Relaxed point defects in Pb4TiO6 (Cc)

Each is one defect in a periodic cell, named by the atoms that it adds and removes. Nearby atoms may have rearranged, and its site needn't be the most stable one. Unless it was free, the lattice is the bulk crystal's, which may come from another functional.

Tl in place of one Pb atom (O36Pb23Ti6Tl, charge -1), loosely relaxed in r2SCAN:
66
Lattice="-10.3532 0 -0.023 -5.1766 10.024 -0.0115 3.6243 0 -12.0889" pbc="T T T"
Pb -1.564 4.314 -12.063
Pb -6.72 7.623 -12.078
O -8.068 9.216 -11.285
O -2.923 5.882 -11.175
O -7.963 2.692 -11.044
O -3.065 2.674 -10.877
O -8.242 5.968 -10.834
O -3.117 9.219 -10.636
Pb 0.486 1.674 -10.369
Pb -4.87 5.006 -10.391
Pb -9.974 8.388 -10.333
O 0.021 3.992 -10.045
O -5.228 7.299 -9.963
O -4.938 0.637 -9.803
Ti -9 5.032 -9.41
Ti -3.684 1.822 -9.325
Ti -3.903 8.317 -9.253
Pb -6.844 2.149 -8.474
Pb -1.774 5.38 -8.364
Pb -6.988 8.928 -8.357
O -2.412 1.068 -8.277
O -7.852 4.214 -8.251
O -4.629 2.908 -8.163
O -9.914 6.114 -8.215
O -2.756 7.393 -8.191
O -4.761 9.422 -8.032
Pb 0.474 2.249 -6.544
Pb -4.73 5.631 -6.438
Pb -9.958 8.968 -6.388
O -7.689 1.81 -6.324
O -2.541 5.155 -6.211
Pb -8.493 5.704 -6.192
O -7.741 8.636 -6.229
Pb -3.33 2.403 -6.013
Pb -3.35 9.056 -6.017
O -9.851 4.175 -5.355
O -4.705 0.818 -5.163
O -4.694 7.496 -5.174
O 0.307 0.656 -4.838
O -4.861 3.98 -4.763
O -10.064 7.395 -4.711
Pb -6.658 1.665 -4.344
Pb -1.376 4.982 -4.325
Pb -6.641 8.298 -4.298
O -1.707 2.674 -4.09
O -6.869 5.965 -4.068
O -12.091 9.371 -3.965
Ti -0.42 1.593 -3.394
Ti -5.595 4.908 -3.326
Ti -10.809 8.302 -3.267
O -9.567 2.534 -2.467
Pb -3.531 1.224 -2.367
Pb -8.73 4.603 -2.403
O -4.397 5.788 -2.304
Pb -3.589 7.882 -2.268
O -1.349 0.545 -2.209
O -9.618 9.182 -2.227
O -6.543 3.899 -2.097
O -11.723 7.246 -2.052
Pb -6.48 1.059 -0.452
Pb -11.732 4.343 -0.42
O -9.534 4.821 -0.278
Pb -6.54 7.816 -0.302
O -4.263 1.515 -0.203
Tl -10.05 1.128 -0.088
O -4.332 8.032 -0.131

Tl in place of one Pb atom (O36Pb23Ti6Tl, charge +1), loosely relaxed in r2SCAN:
66
Lattice="-10.3532 0 -0.023 -5.1766 10.024 -0.0115 3.6243 0 -12.0889" pbc="T T T"
Tl -6.82 0.894 -12.072
Pb -1.462 4.421 -12.098
Pb -6.735 7.686 -12.106
O -7.943 2.459 -11.31
O -2.82 6.012 -11.3
O -8.095 9.266 -11.269
O -8.162 6.069 -10.871
O -3.211 9.388 -10.811
O -2.988 2.713 -10.742
Pb -10.062 8.553 -10.507
Pb 0.378 1.695 -10.388
Pb -4.738 5.084 -10.424
O -5.162 0.799 -10.291
O 0.28 4.048 -10.106
O -5.137 7.355 -10.069
Ti -3.854 1.783 -9.406
Ti -8.893 5.193 -9.388
Ti -3.863 8.426 -9.353
Pb -6.988 2.194 -8.384
O -7.698 4.311 -8.351
Pb -1.702 5.519 -8.404
Pb -6.986 8.765 -8.43
O -2.792 0.793 -8.341
O -2.662 7.567 -8.3
O -9.849 6.203 -8.165
O -4.741 2.798 -8.139
O -4.801 9.453 -8.138
Pb -9.915 8.877 -6.486
Pb -4.675 5.614 -6.374
Pb 0.362 2.183 -6.275
O -2.472 5.173 -6.287
O -7.695 8.504 -6.276
O -7.761 1.866 -6.25
Pb -3.377 2.321 -6.12
Pb -3.332 9.03 -6.082
Pb -8.485 5.664 -6.049
O -4.738 0.79 -5.285
O -9.843 4.119 -5.181
O -4.589 7.464 -5.033
O -9.987 7.303 -4.769
O -4.749 4.071 -4.662
O 0.432 0.591 -4.562
Pb -6.635 1.574 -4.345
Pb -1.434 4.921 -4.314
Pb -6.659 8.263 -4.318
O -12.076 9.259 -4.1
O -6.917 5.944 -3.97
O -1.558 2.577 -3.906
Ti -10.762 8.225 -3.351
Ti -5.575 4.961 -3.245
Ti -0.391 1.445 -3.135
Pb -3.54 7.976 -2.532
Pb -3.576 1.219 -2.357
Pb -8.692 4.308 -2.334
O -9.619 9.157 -2.316
O -4.519 5.946 -2.132
O -11.71 7.209 -2.137
O -1.429 0.402 -2.012
O -6.426 3.852 -2.029
O -9.595 2.211 -1.933
Pb -6.693 7.894 -0.477
Pb -6.554 1.165 -0.403
Pb -11.663 4.431 -0.428
O -14.86 8.928 -0.375
O -9.469 4.918 -0.284
O -4.325 1.509 -0.231

Tl in place of one Pb atom (O36Pb23Ti6Tl, atomic moments summing to 0.9 μB), relaxed in r2SCAN:
66
Lattice="-10.3532 0 -0.023 -5.1766 10.024 -0.0115 3.6243 0 -12.0889" pbc="T T T"
Pb -1.518 4.38 -12.094
Pb -6.733 7.654 -12.084
O -2.879 5.957 -11.288
O -8.077 9.238 -11.256
O -7.988 2.557 -11.21
O -8.211 6.016 -10.861
O -3.012 2.694 -10.795
O -3.19 9.337 -10.735
Pb 0.404 1.662 -10.369
Pb -4.787 5.051 -10.408
Pb -10.036 8.468 -10.409
O -5.054 0.718 -10.058
O 0.162 4.02 -10.072
O -5.173 7.329 -10.019
Ti -3.771 1.799 -9.351
Ti -8.943 5.12 -9.391
Ti -3.877 8.385 -9.311
Pb -6.918 2.163 -8.427
Pb -1.732 5.462 -8.385
Pb -6.989 8.83 -8.39
O -2.61 0.922 -8.278
O -7.764 4.257 -8.322
O -2.677 7.503 -8.277
O -9.876 6.156 -8.169
O -4.7 2.842 -8.143
O -4.784 9.439 -8.087
Pb 0.422 2.241 -6.432
Pb -4.704 5.614 -6.403
Pb -9.936 8.926 -6.434
O -7.721 1.846 -6.285
O -2.492 5.205 -6.254
O -7.723 8.544 -6.249
Pb -8.49 5.697 -6.104
Pb -3.342 9.047 -6.053
Pb -3.334 2.363 -6.05
O -4.7 0.805 -5.212
O -9.836 4.144 -5.243
O -4.648 7.478 -5.117
O -10.027 7.338 -4.75
O 0.353 0.627 -4.737
O -4.775 4.041 -4.699
Pb -6.637 1.616 -4.345
Pb -1.409 4.948 -4.322
Pb -6.643 8.292 -4.305
O -1.657 2.616 -4.053
O -6.884 5.959 -4.027
O -12.073 9.322 -4.048
Ti -0.414 1.534 -3.301
Ti -5.582 4.939 -3.283
Ti -10.79 8.256 -3.32
Pb -3.563 1.206 -2.359
Pb -8.715 4.501 -2.382
Pb -3.574 7.948 -2.389
O -9.583 2.416 -2.264
O -9.623 9.162 -2.285
O -4.472 5.877 -2.191
O -1.375 0.492 -2.124
O -6.488 3.875 -2.069
O -11.726 7.23 -2.099
Pb -6.539 1.107 -0.397
Pb -11.705 4.406 -0.438
Pb -6.625 7.897 -0.413
O -9.51 4.843 -0.264
O -4.426 8.501 -0.255
O -4.316 1.469 -0.213
Tl -10.262 1.02 -0.047

Sb in place of one Ti atom (O36Pb24SbTi5, charge +1), loosely relaxed in r2SCAN:
66
Lattice="-10.3532 0 -0.023 -5.1766 10.024 -0.0115 3.6243 0 -12.0889" pbc="T T T"
Pb -6.718 0.951 -12.103
Pb -6.818 7.502 -11.944
O -2.908 5.805 -11.482
O -8.069 2.561 -11.356
O -3.478 2.539 -10.912
O -8.365 6.052 -10.874
O -3.113 9.4 -10.887
O -8.408 9.809 -10.742
Pb -4.734 4.974 -10.477
Pb 0.364 1.73 -10.414
Pb -10.344 8.232 -10.346
O -4.977 7.316 -10.152
O 0.181 3.973 -9.872
O -5.609 0.391 -9.671
Sb -3.891 1.273 -9.502
Ti -3.767 8.454 -9.418
Ti -8.938 5.149 -9.318
O -2.465 7.606 -8.501
Pb -7.001 2.201 -8.433
Pb -1.714 5.456 -8.381
Pb -6.902 8.702 -8.352
O -7.642 4.442 -8.289
O -4.714 2.557 -8.224
O -2.656 0.753 -8.117
O -9.896 6.171 -8.103
O -4.721 9.391 -8.128
Pb -4.652 5.65 -6.451
O -7.658 1.793 -6.27
Pb 0.48 2.26 -6.327
Pb -9.882 8.896 -6.339
Pb -3.32 2.349 -6.17
O -2.435 5.301 -6.242
O -7.64 8.467 -6.232
Pb -3.294 9.056 -6.051
Pb -8.431 5.706 -6.05
O -4.578 0.809 -5.172
O -4.635 7.476 -5.153
O -9.734 4.131 -5.085
O -4.819 4.02 -4.819
O 0.463 0.677 -4.636
O -9.875 7.331 -4.6
Pb -6.558 1.586 -4.342
Pb -1.386 4.955 -4.306
Pb -6.582 8.294 -4.296
O -11.968 9.279 -4.069
O -1.628 2.625 -4.034
O -6.847 5.959 -3.977
Ti -5.533 4.884 -3.348
Ti -0.357 1.613 -3.242
Ti -10.717 8.256 -3.227
Pb -3.522 1.249 -2.381
Pb -8.653 4.604 -2.382
Pb -3.537 7.885 -2.356
O -4.319 5.753 -2.306
O -9.637 2.576 -2.153
O -9.599 9.219 -2.19
O -6.381 3.839 -2.068
O -1.296 0.565 -2.033
O -11.677 7.233 -2.003
Pb -6.539 1.122 -0.546
Pb -11.769 4.436 -0.507
Pb -6.721 7.8 -0.49
O -4.427 1.75 -0.258
O -9.637 5.293 -0.283
O -4.497 8.13 -0.284
Pb -4.942 4.501 -0.212

Sb in place of one Ti atom (O36Pb24SbTi5, charge -1), relaxed in r2SCAN:
66
Lattice="-10.3532 0 -0.023 -5.1766 10.024 -0.0115 3.6243 0 -12.0889" pbc="T T T"
Pb -6.664 7.678 -11.997
O -8.079 2.62 -11.365
O -3.169 3.051 -11.222
O -2.782 5.946 -11.228
O -7.931 9.26 -11.058
O -8.191 6.037 -10.828
O -3.06 9.413 -10.703
Pb -4.692 4.901 -10.508
O -4.776 0.998 -10.359
Pb 0.428 1.743 -10.351
Pb -9.958 8.643 -10.292
O -5.071 7.383 -10.11
O 0.116 4.063 -10.004
Ti -8.921 5.125 -9.375
Ti -3.891 8.482 -9.33
Sb -3.363 1.764 -9.204
Pb -6.849 2.139 -8.425
O -7.736 4.197 -8.368
Pb -1.691 5.595 -8.439
O -9.823 6.214 -8.177
O -2.733 7.613 -8.217
Pb -7.015 8.454 -8.214
O -4.67 2.734 -8.059
O -4.896 9.46 -8.103
O -3.376 0.104 -8.018
Pb -4.664 5.611 -6.556
Pb 0.5 2.305 -6.442
Pb -9.935 9.104 -6.434
O -7.647 1.882 -6.285
O -2.456 5.241 -6.299
Pb -3.385 9.047 -6.112
O -7.818 8.338 -6.045
Pb -3.291 2.467 -5.874
Pb -8.576 5.741 -5.949
O -4.713 7.468 -5.289
O -4.642 0.907 -5.082
O -9.887 4.052 -5.072
O 0.264 0.729 -4.766
O -4.712 4.054 -4.808
O -10.099 7.015 -4.585
Pb -6.657 1.572 -4.294
Pb -1.453 5.062 -4.293
Pb -6.581 8.234 -4.217
O -6.892 5.93 -4.071
O -11.95 9.273 -4.109
O -1.821 2.662 -3.861
Ti -5.518 4.962 -3.374
Ti -0.469 1.606 -3.298
Ti -10.753 8.163 -3.295
Pb -8.662 4.467 -2.395
O -4.459 6.001 -2.362
Pb -3.583 1.138 -2.277
Pb -3.547 8.053 -2.3
O -9.486 9.026 -2.341
O -9.612 2.412 -2.214
O -6.373 3.859 -2.183
O -1.333 0.514 -2.086
O -11.762 7.283 -2.023
Pb -11.732 4.532 -0.483
Pb -6.633 1.121 -0.34
O -9.498 4.881 -0.311
Pb -6.492 7.833 -0.321
O -4.281 8.309 -0.172
Pb -10.294 1.102 -0.09
O -4.382 1.481 -0.134
Pb -5.104 4.318 -0.03

Sb in place of one Ti atom (O36Pb24SbTi5, atomic moments summing to 0.7 μB), loosely relaxed in r2SCAN:
66
Lattice="-10.3532 0 -0.023 -5.1766 10.024 -0.0115 3.6243 0 -12.0889" pbc="T T T"
Pb -6.766 7.604 -11.995
O -7.977 2.633 -11.358
O -2.903 5.873 -11.341
O -3.411 2.693 -11.197
O -8.329 6.18 -10.86
O -3.043 9.388 -10.734
O -8.159 9.825 -10.729
Pb -4.811 5.005 -10.501
Pb 0.479 1.75 -10.415
Pb -10.153 8.501 -10.283
O -5.066 7.354 -10.159
O 0.173 4.056 -10.06
O -5.346 0.764 -9.948
Sb -3.59 1.496 -9.472
Ti -8.958 5.201 -9.382
Ti -3.862 8.455 -9.354
Pb -6.846 2.252 -8.453
O -7.669 4.424 -8.413
Pb -1.749 5.49 -8.412
O -2.68 7.565 -8.305
Pb -6.989 8.546 -8.276
O -4.593 2.751 -8.204
O -9.931 6.186 -8.15
O -4.849 9.422 -8.12
O -3.204 0.285 -7.897
Pb -4.668 5.599 -6.468
Pb 0.559 2.275 -6.363
Pb -9.897 9.036 -6.435
O -7.602 1.839 -6.27
O -2.453 5.216 -6.273
Pb -3.291 2.364 -6.1
O -7.747 8.288 -6.119
Pb -3.32 9.018 -6.057
Pb -8.547 5.73 -5.997
O -4.637 7.439 -5.173
O -4.601 0.845 -5.139
O -9.793 4.042 -4.988
O -4.754 4.004 -4.785
O 0.435 0.715 -4.683
O -10.046 7.045 -4.617
Pb -6.592 1.555 -4.308
Pb -1.442 4.959 -4.294
Pb -6.575 8.224 -4.243
O -11.943 9.226 -4.116
O -1.748 2.592 -3.958
O -6.867 5.915 -4.033
Ti -0.389 1.625 -3.275
Ti -5.537 4.88 -3.34
Ti -10.731 8.125 -3.297
Pb -3.498 1.098 -2.405
Pb -8.696 4.592 -2.429
O -4.427 5.813 -2.252
Pb -3.543 7.904 -2.308
O -9.466 8.983 -2.336
O -1.259 0.508 -2.095
O -9.68 2.572 -2.139
O -6.443 3.813 -2.144
O -11.728 7.208 -2.019
Pb -6.457 1.035 -0.549
Pb -11.827 4.545 -0.479
Pb -6.556 7.855 -0.378
O -9.663 5.335 -0.323
O -4.308 1.556 -0.25
O -4.328 8.226 -0.186
Pb -10.212 1.098 -0.074
Pb -5.161 4.321 -0.082

Co in place of one Ti atom (CoO36Pb24Ti5, charge -1, atomic moments summing to 3.8 μB), relaxed in r2SCAN:
66
Lattice="-10.3532 0 -0.023 -5.1766 10.024 -0.0115 3.6243 0 -12.0889" pbc="T T T"
Pb -6.652 7.622 -12.104
Pb -1.498 4.263 -12.025
O -8.01 2.545 -11.251
O -7.94 9.174 -11.184
O -2.792 5.869 -11.116
O -2.936 2.792 -10.76
O -8.153 6.026 -10.812
O -3.017 9.303 -10.715
O -4.94 0.862 -10.518
Pb 0.44 1.713 -10.337
Pb -4.768 4.97 -10.347
Pb -9.951 8.59 -10.317
O 0.163 4.061 -10.064
O -5.076 7.325 -10.061
Co -3.743 1.817 -9.403
Ti -8.909 5.128 -9.364
Ti -3.826 8.4 -9.312
Pb -6.805 2.153 -8.366
O -7.715 4.206 -8.376
Pb -1.722 5.493 -8.386
Pb -6.987 8.747 -8.402
O -2.965 0.668 -8.201
O -2.674 7.537 -8.2
O -4.658 2.845 -8.057
O -9.828 6.157 -8.128
O -4.78 9.466 -8.137
Pb 0.51 2.318 -6.466
Pb -9.963 8.949 -6.51
Pb -4.789 5.512 -6.435
Pb -3.203 2.208 -6.315
O -2.597 5.063 -6.296
O -7.774 8.46 -6.269
O -7.644 1.978 -6.244
Pb -8.552 5.75 -5.975
Pb -3.405 9.045 -6.041
O -4.651 0.841 -5.317
O -9.934 4.143 -5.195
O -4.715 7.461 -5.205
O 0.262 0.733 -4.803
O -10.039 7.282 -4.786
O -4.984 4.078 -4.676
Pb -6.506 1.682 -4.352
Pb -1.55 4.95 -4.327
Pb -6.645 8.335 -4.327
O -11.996 9.329 -4.107
O -1.768 2.705 -3.904
O -7.001 6.069 -3.899
Ti -10.769 8.232 -3.355
Ti -0.484 1.59 -3.316
Ti -5.676 5.01 -3.242
Pb -8.782 4.481 -2.35
O -9.562 9.12 -2.355
Pb -3.607 1.211 -2.326
Pb -3.541 7.934 -2.289
O -1.425 0.49 -2.183
O -9.641 2.385 -2.213
O -4.468 5.902 -2.231
O -11.707 7.243 -2.092
O -6.569 3.926 -2.032
Pb -11.71 4.42 -0.389
Pb -6.461 7.712 -0.307
Pb -6.592 1.083 -0.25
O -9.486 4.792 -0.208
Pb -10.325 0.972 -0.076
O -4.298 1.457 -0.149
O -4.248 8.137 -0.132

Co in place of one Ti atom (CoO36Pb24Ti5, charge +1, atomic moments summing to 3.7 μB), loosely relaxed in r2SCAN:
66
Lattice="-10.3532 0 -0.023 -5.1766 10.024 -0.0115 3.6243 0 -12.0889" pbc="T T T"
Pb -6.707 7.668 -12.077
O -8.102 2.54 -11.343
O -2.931 5.896 -11.284
O -8.091 9.217 -11.192
O -8.204 6.089 -10.792
O -2.989 9.286 -10.728
O -2.884 2.555 -10.624
Pb 0.326 1.782 -10.376
Pb -4.847 5.091 -10.358
Pb -10.047 8.467 -10.366
O 0.13 4.106 -10.166
O -4.996 0.953 -10.079
O -5.151 7.387 -9.98
Ti -8.96 5.131 -9.389
Co -3.751 1.868 -9.268
Ti -3.799 8.413 -9.308
Pb -6.923 2.111 -8.429
O -7.806 4.173 -8.368
Pb -1.742 5.419 -8.407
Pb -6.887 9.025 -8.448
O -2.534 1.192 -8.213
O -9.9 6.154 -8.168
O -2.681 7.469 -8.243
O -4.653 9.52 -8.09
O -4.733 2.69 -8.012
Pb -4.738 5.566 -6.458
Pb 0.442 2.23 -6.426
O -7.666 8.576 -6.353
Pb -9.906 8.915 -6.446
O -7.693 1.804 -6.326
O -2.54 5.066 -6.282
Pb -8.514 5.692 -6.064
Pb -3.361 2.348 -6.004
Pb -3.297 8.992 -6.037
O -4.684 0.753 -5.156
O -9.829 4.121 -5.195
O -4.68 7.438 -5.208
O -9.971 7.336 -4.769
O 0.398 0.66 -4.709
O -4.863 3.98 -4.746
Pb -6.618 8.295 -4.366
Pb -6.641 1.58 -4.339
Pb -1.439 4.924 -4.341
O -1.692 2.61 -4.04
O -6.897 5.976 -4.035
O -12.045 9.281 -4.011
Ti -0.415 1.557 -3.298
Ti -5.631 4.892 -3.322
Ti -10.752 8.221 -3.311
Pb -3.577 1.165 -2.341
Pb -8.763 4.554 -2.339
Pb -3.536 7.817 -2.335
O -9.592 9.11 -2.255
O -9.662 2.475 -2.208
O -4.464 5.738 -2.202
O -1.326 0.511 -2.068
O -6.558 3.854 -2.106
O -11.67 7.179 -2.079
Pb -11.779 4.49 -0.413
Pb -6.537 7.819 -0.4
Pb -6.584 1.087 -0.292
O -4.374 1.466 -0.216
O -9.56 4.872 -0.2
O -4.294 8.105 -0.195
Pb -10.339 1.057 -0.097
Pb -5.156 4.408 -0.098

Co in place of one Ti atom (CoO36Pb24Ti5, charge +3, atomic moments summing to 1.9 μB), loosely relaxed in r2SCAN:
66
Lattice="-10.3532 0 -0.023 -5.1766 10.024 -0.0115 3.6243 0 -12.0889" pbc="T T T"
O -8.16 9.226 -11.448
O -8.158 2.493 -11.319
O -2.854 5.794 -11.153
O -8.4 6.164 -10.826
O -2.967 9.161 -10.753
Pb -9.902 8.162 -10.508
Pb 0.229 1.79 -10.37
Pb -4.879 5.08 -10.354
O -2.751 2.544 -10.239
O 0.084 4.059 -10.086
O -5.206 7.363 -9.935
O -4.764 0.988 -9.733
Ti -8.967 5.122 -9.393
Ti -3.805 8.322 -9.307
Co -3.631 1.924 -8.93
Pb -1.744 5.266 -8.579
Pb -6.82 2.202 -8.417
O -7.7 4.238 -8.431
Pb -6.851 9.184 -8.422
O -9.936 6.102 -8.183
O -2.814 7.301 -8.153
O -4.596 9.484 -8.098
O -4.634 2.872 -7.813
O -2.637 1.359 -7.595
Pb -4.814 5.603 -6.622
Pb -9.786 8.996 -6.463
O -7.673 1.783 -6.403
Pb 0.442 2.202 -6.412
O -7.577 8.468 -6.432
O -2.679 4.535 -6.328
Pb -3.174 8.894 -6.174
Pb -8.513 5.699 -6.063
Pb -3.497 2.544 -5.844
O -4.58 7.403 -5.308
O -9.845 4.109 -5.184
O -4.575 0.898 -5.097
O -5.03 3.886 -4.882
O -9.886 7.362 -4.835
O 0.426 0.808 -4.581
Pb -6.74 1.595 -4.366
Pb -1.44 4.923 -4.424
Pb -6.495 8.32 -4.44
O -1.904 2.61 -4.242
O -6.854 6.028 -4.103
O -11.899 9.309 -4.092
Ti -5.627 4.889 -3.413
Ti -10.673 8.209 -3.36
Ti -0.549 1.676 -3.302
O -4.316 5.667 -2.445
Pb -3.474 7.78 -2.387
Pb -3.698 1.187 -2.291
Pb -8.753 4.677 -2.348
O -9.96 2.75 -2.235
O -11.591 7.127 -2.171
O -9.544 9.087 -2.241
O -6.531 3.943 -2.114
O -1.406 0.608 -2.049
Pb -11.725 4.447 -0.458
Pb -6.529 7.633 -0.379
O -4.293 7.778 -0.269
O -4.558 1.699 -0.199
Pb -4.97 4.488 -0.235
O -9.562 4.962 -0.201
Pb -10.519 0.913 -0.058
Pb -6.776 1.275 -0.089
Pb -10.28 7.75 -0.124

Co in place of one Ti atom (CoO36Pb24Ti5, charge -3, atomic moments summing to 2 μB), loosely relaxed in r2SCAN:
66
Lattice="-10.3532 0 -0.023 -5.1766 10.024 -0.0115 3.6243 0 -12.0889" pbc="T T T"
Pb -1.445 4.39 -12.032
Pb -6.69 7.647 -12.048
O -8.003 2.646 -11.164
O -2.821 5.87 -11.072
O -7.827 9.254 -11.062
O -2.48 2.67 -10.972
O -4.766 1.174 -10.861
O -8.077 6.046 -10.753
O -2.909 9.493 -10.514
Pb 0.372 1.745 -10.394
Pb -4.876 5.104 -10.272
O -5.014 7.607 -10.203
Pb -9.879 9.056 -10.189
O 0.149 4.151 -10.074
Co -3.862 2.595 -9.698
Ti -8.904 5.155 -9.337
Ti -3.862 8.588 -9.234
Pb -6.825 2.121 -8.425
O -7.747 4.162 -8.372
Pb -1.741 5.569 -8.414
O -2.785 7.578 -8.168
Pb -7.019 8.435 -8.202
O -3.349 0.027 -8.076
O -4.74 2.879 -8.057
O -9.817 6.211 -8.129
O -4.896 9.507 -7.982
Pb -3.082 1.925 -6.839
Pb -10.038 8.97 -6.566
Pb 0.536 2.302 -6.514
O -2.601 5.029 -6.35
Pb -4.807 5.391 -6.443
O -7.609 1.943 -6.284
O -7.936 8.211 -6.074
Pb -3.473 8.988 -5.988
Pb -8.659 5.686 -5.86
O -4.597 0.941 -5.551
O -4.824 7.396 -5.282
O -10.027 3.947 -5.051
O 0.237 0.713 -4.88
O -10.259 6.876 -4.684
O -4.973 4.188 -4.549
Pb -6.363 1.712 -4.441
Pb -1.679 4.856 -4.329
Pb -6.689 8.258 -4.228
O -11.742 9.344 -4.172
O -1.895 2.593 -3.869
O -7.159 6.03 -3.876
Ti -0.487 1.593 -3.392
Ti -10.755 8.064 -3.362
Ti -5.749 5.114 -3.177
Pb -3.558 1.006 -2.478
O -9.333 8.786 -2.518
O -1.357 0.397 -2.32
Pb -8.829 4.463 -2.314
O -9.677 2.367 -2.211
O -4.707 6.239 -2.222
Pb -3.577 8.171 -2.199
O -6.584 3.998 -1.965
O -11.824 7.314 -2.033
Pb -6.443 1.044 -0.338
O -4.043 1.313 -0.307
Pb -11.729 4.454 -0.34
O -9.49 4.761 -0.162
Pb -6.443 7.832 -0.158
Pb -10.32 1.085 -0.086
O -14.589 8.288 -0.099

Co in place of one Ti atom (CoO36Pb24Ti5, charge -2, atomic moments summing to 2.9 μB), loosely relaxed in r2SCAN:
66
Lattice="-10.3532 0 -0.023 -5.1766 10.024 -0.0115 3.6243 0 -12.0889" pbc="T T T"
Pb -1.466 4.189 -12.007
Pb -6.669 7.581 -12.044
O -7.977 2.55 -11.237
O -2.743 5.83 -11.084
O -7.902 9.157 -11.085
O -2.909 2.809 -10.888
O -8.151 6.003 -10.827
O -4.908 0.87 -10.71
O -3.039 9.257 -10.695
Pb -4.712 4.871 -10.37
Pb 0.484 1.675 -10.333
Pb -9.97 8.659 -10.286
O -5.081 7.254 -10.087
O 0.18 4.034 -10.023
Co -3.782 1.835 -9.432
Ti -8.892 5.12 -9.357
Ti -3.866 8.354 -9.315
O -7.682 4.212 -8.38
Pb -1.712 5.499 -8.374
Pb -7.055 8.704 -8.376
Pb -6.732 2.183 -8.313
O -2.707 7.522 -8.18
O -4.83 9.432 -8.16
O -3.104 0.545 -8.126
O -9.812 6.157 -8.129
O -4.636 2.899 -7.943
Pb 0.547 2.364 -6.496
Pb -4.802 5.475 -6.451
Pb -9.984 9.04 -6.533
Pb -3.107 2.148 -6.42
O -2.606 5.075 -6.3
O -7.606 2.022 -6.217
O -7.843 8.433 -6.215
Pb -3.443 9.049 -6.067
Pb -8.58 5.798 -5.941
O -4.595 0.9 -5.319
O -9.966 4.143 -5.197
O -4.74 7.471 -5.232
O 0.217 0.786 -4.854
O -10.111 7.207 -4.793
O -5.037 4.149 -4.637
Pb -6.447 1.725 -4.344
Pb -1.573 4.99 -4.329
Pb -6.653 8.362 -4.307
O -11.938 9.365 -4.161
O -7.078 6.117 -3.851
O -1.77 2.771 -3.782
Ti -10.766 8.224 -3.382
Ti -0.484 1.612 -3.329
Ti -5.715 5.091 -3.216
O -9.486 9.075 -2.452
Pb -8.795 4.442 -2.354
O -1.43 0.459 -2.264
Pb -3.6 1.194 -2.341
Pb -3.542 8.036 -2.278
O -9.603 2.32 -2.193
O -4.518 6.039 -2.249
O -11.741 7.298 -2.099
O -6.575 3.979 -2.007
Pb -11.704 4.393 -0.391
Pb -6.593 1.052 -0.253
Pb -6.427 7.649 -0.293
O -9.472 4.769 -0.217
Pb -10.344 0.938 -0.102
O -4.23 1.419 -0.142
O -4.226 8.141 -0.117

Co in place of one Ti atom (CoO36Pb24Ti5, atomic moments summing to 4.7 μB), loosely relaxed in r2SCAN:
66
Lattice="-10.3532 0 -0.023 -5.1766 10.024 -0.0115 3.6243 0 -12.0889" pbc="T T T"
Pb -1.52 4.336 -12.099
Pb -6.701 7.653 -12.068
O -8.046 2.538 -11.282
O -2.855 5.897 -11.214
O -8.053 9.208 -11.2
O -8.166 6.026 -10.794
O -3.022 2.766 -10.739
O -2.999 9.337 -10.735
Pb -4.791 5.037 -10.364
Pb 0.39 1.742 -10.347
Pb -10.013 8.476 -10.341
O -5.005 0.811 -10.127
O 0.127 4.072 -10.112
O -5.091 7.392 -10.058
Ti -8.952 5.115 -9.374
Co -3.76 1.846 -9.339
Ti -3.804 8.434 -9.323
Pb -6.877 2.125 -8.402
Pb -1.743 5.461 -8.392
Pb -6.938 8.905 -8.417
O -2.616 0.99 -8.262
O -7.812 4.171 -8.336
O -2.664 7.519 -8.251
O -9.879 6.149 -8.152
O -4.705 2.827 -8.095
O -4.709 9.499 -8.106
Pb 0.458 2.248 -6.429
Pb -4.749 5.571 -6.447
Pb -9.94 8.911 -6.446
O -7.688 1.848 -6.29
O -2.546 5.132 -6.269
O -7.721 8.542 -6.297
Pb -3.327 2.326 -6.122
Pb -8.524 5.698 -6.044
Pb -3.342 9.018 -6.041
O -4.686 0.792 -5.235
O -9.863 4.125 -5.196
O -4.699 7.464 -5.205
O -10.006 7.313 -4.765
O 0.356 0.661 -4.727
O -4.872 4.006 -4.74
Pb -6.603 1.603 -4.346
Pb -1.472 4.92 -4.324
Pb -6.634 8.298 -4.344
O -1.721 2.61 -4.027
O -6.914 5.988 -4.016
O -12.03 9.296 -4.035
Ti -0.442 1.557 -3.302
Ti -5.623 4.921 -3.308
Ti -10.764 8.221 -3.313
Pb -8.751 4.533 -2.356
Pb -3.586 1.175 -2.312
Pb -3.545 7.869 -2.321
O -9.579 9.109 -2.281
O -9.653 2.457 -2.24
O -4.453 5.805 -2.24
O -1.359 0.516 -2.074
O -6.545 3.868 -2.099
O -11.694 7.191 -2.088
Pb -11.72 4.444 -0.405
Pb -6.531 7.786 -0.362
Pb -6.584 1.104 -0.286
O -4.359 1.458 -0.164
O -9.503 4.816 -0.212
O -4.31 8.172 -0.181
Pb -10.313 1.018 -0.071
